Relaxed surfaces of CdZnS2 (R3m)

Miller indices refer to the conventional cell with roughly a = 3.9 Å, c = 19.2 Å. A slab's termination, or an adsorbate's site, needn't be the most stable one. Unless it was free, the lattice is the bulk crystal's, which may come from another functional.

A (11-20) slab (7 Cd, 14 S and 7 Zn atoms), relaxed in r2SCAN+rVV10:
28
Lattice="6.8367 0 0 2.2789 6.5458 0 0 0 26.2216" pbc="T T F"
S 4.496 1.055 6.841
S 2.308 4.025 7.264
Cd 8.837 6.45 7.466
Zn 4.329 3.113 7.752
Cd 3.479 0.062 8.926
S 1.18 1.034 9.114
Zn 1.207 3.357 9.185
S 5.77 4.079 9.256
S 4.574 0.998 11.047
Cd 0.057 0.027 11.126
Zn 4.601 3.324 11.196
S 2.334 4.044 11.174
Cd 3.503 0.039 13.111
S 1.192 1.016 13.111
Zn 1.195 3.333 13.111
S 5.76 4.044 13.111
Zn 4.601 3.324 15.026
S 2.334 4.044 15.048
Cd 0.057 0.027 15.095
S 4.574 0.998 15.175
Zn 1.207 3.357 17.037
S 5.77 4.079 16.966
S 1.18 1.034 17.107
Cd 3.479 0.062 17.296
Zn 4.329 3.113 18.47
Cd 8.837 6.45 18.756
S 2.308 4.025 18.957
S 4.496 1.055 19.38

A (01-18) slab (7 Cd, 14 S and 7 Zn atoms), relaxed in r2SCAN+rVV10 with the first 12 atoms held:
28
Lattice="3.9472 0 0 0 11.2224 0 0 0 26.5518" pbc="T T F"
S 0 4.43 11.178
Cd 1.974 8.676 11.231
Zn 1.974 3.094 11.271
S 0 10.191 11.386
S 1.974 1.653 13.172
Cd 0 5.9 13.225
Zn 0 0.318 13.265
S 1.974 7.414 13.38
Cd 1.974 3.123 15.219
S 0 10.099 15.165
Zn 1.974 8.763 15.259
S 0 4.637 15.374
S 0 4.891 7.094
S 0 9.819 7.25
Cd 1.974 3.586 7.661
Zn 1.974 8.825 7.805
Cd 0 0.215 9.18
Zn 0 5.805 9.214
S 1.974 1.778 9.325
S 1.974 7.096 9.3
S 1.974 7.313 17.099
Zn 0 6.017 17.252
Cd 0 0.224 17.403
S 1.974 1.804 17.377
Zn 1.974 3.682 18.67
Cd 1.974 8.966 18.942
S 0 4.727 19.168
S 0 10.223 19.603
